Relaxed crystal structures

Cs2Mn3Te4 (Ibam), relaxed in r2SCAN+rVV10:
{"group": "Ibam", "cell": {"a": 6.391, "b": 12.702, "c": 15.402}, "sites": [["Cs", "8j", 0.2381, 0.1228, 0], ["Mn", "4b", 0.5, 0, 0.25], ["Mn", "8g", 0, 0.2448, 0.25], ["Te", "16k", 0.2376, 0.3714, 0.148]]}

MnTe (P4222), relaxed in r2SCAN+rVV10:
{"group": "P4_222", "cell": {"a": 6.283, "c": 6.051}, "sites": [["Mn", "2a", 0, 0, 0], ["Mn", "2d", 0, 0.5, 0.5], ["Te", "4n", 0.2532, 0.2532, 0.25]]}

LiMn4AsTe3 (P2221), relaxed in r2SCAN+rVV10:
{"group": "P222_1", "cell": {"a": 6.081, "b": 12.505, "c": 6.092}, "sites": [["Li", "2a", 0.8236, 0, 0], ["Mn", "4e", 0.7565, 0.2554, 0.0084], ["Mn", "4e", 0.2447, 0.2533, 0.0065], ["As", "2c", 0, 0.1422, 0.25], ["Te", "2d", 0.5, 0.8781, 0.25], ["Te", "2c", 0, 0.6143, 0.25], ["Te", "2d", 0.5, 0.3869, 0.25]]}

CuMn4AsTe3 (P2221), relaxed in r2SCAN+rVV10:
{"group": "P222_1", "cell": {"a": 6.092, "b": 11.821, "c": 6.105}, "sites": [["Cu", "2a", 0.8149, 0, 0], ["Mn", "4e", 0.7558, 0.2426, 0.0085], ["Mn", "4e", 0.2454, 0.2409, 0.006], ["As", "2c", 0, 0.1225, 0.25], ["Te", "2d", 0.5, 0.8965, 0.25], ["Te", "2c", 0, 0.6203, 0.25], ["Te", "2d", 0.5, 0.3816, 0.25]]}

Na3Mn8As3Te5 (Pmm2), relaxed in r2SCAN+rVV10:
{"group": "Pmm2", "cell": {"a": 6.026, "b": 5.979, "c": 13.333}, "sites": [["Mn", "4i", 0.25, 0.2477, 0], ["Mn", "4i", 0.2428, 0.238, 0.5335], ["As", "1b", 0, 0.5, 0.1105], ["As", "1c", 0.5, 0, 0.1091], ["As", "1a", 0, 0, 0.4216], ["Te", "1d", 0.5, 0.5, 0.4103], ["Na", "1a", 0, 0, 0.1931], ["Na", "1d", 0.5, 0.5, 0.1789], ["Na", "1b", 0, 0.5, 0.3338], ["Te", "1b", 0, 0.5, 0.6573], ["Te", "1c", 0.5, 0, 0.6603], ["Te", "1a", 0, 0, 0.873], ["Te", "1d", 0.5, 0.5, 0.8744]]}

Li3Mn2AsTe2 (P4/nmm), relaxed in r2SCAN+rVV10:
{"group": "P4/nmm", "origin": 1, "cell": {"a": 4.346, "c": 18.794}, "sites": [["Li", "2a", 0, 0, 0], ["Li", "4f", 0, 0, 0.1781], ["Mn", "4f", 0, 0, 0.338], ["Te", "2c", 0, 0.5, 0.0893], ["As", "2c", 0, 0.5, 0.7371], ["Te", "2c", 0, 0.5, 0.4251]]}

LiMn2AsTe (P4/nmm), relaxed in r2SCAN+rVV10:
{"group": "P4/nmm", "origin": 1, "cell": {"a": 4.245, "c": 12.289}, "sites": [["Li", "2a", 0, 0, 0], ["Mn", "4f", 0, 0, 0.2466], ["As", "2c", 0, 0.5, 0.8708], ["Te", "2c", 0, 0.5, 0.3832]]}

Be3Mn4As2Te4 (P-4m2), relaxed in r2SCAN+rVV10:
{"group": "P-4m2", "cell": {"a": 4.064, "c": 17.488}, "sites": [["Be", "1a", 0, 0, 0], ["Be", "2f", 0.5, 0.5, 0.1576], ["Te", "2g", 0, 0.5, 0.0793], ["As", "2g", 0, 0.5, 0.7718], ["Mn", "2e", 0, 0, 0.3141], ["Mn", "2f", 0.5, 0.5, 0.3167], ["Te", "2g", 0, 0.5, 0.4155]]}

MnTe (P63mc), relaxed in r2SCAN+rVV10:
{"group": "P6_3mc", "cell": {"a": 4.428, "c": 7.293}, "sites": [["Mn", "2b", "1/3", "2/3", 0], ["Te", "2b", "1/3", "2/3", 0.3731]]}
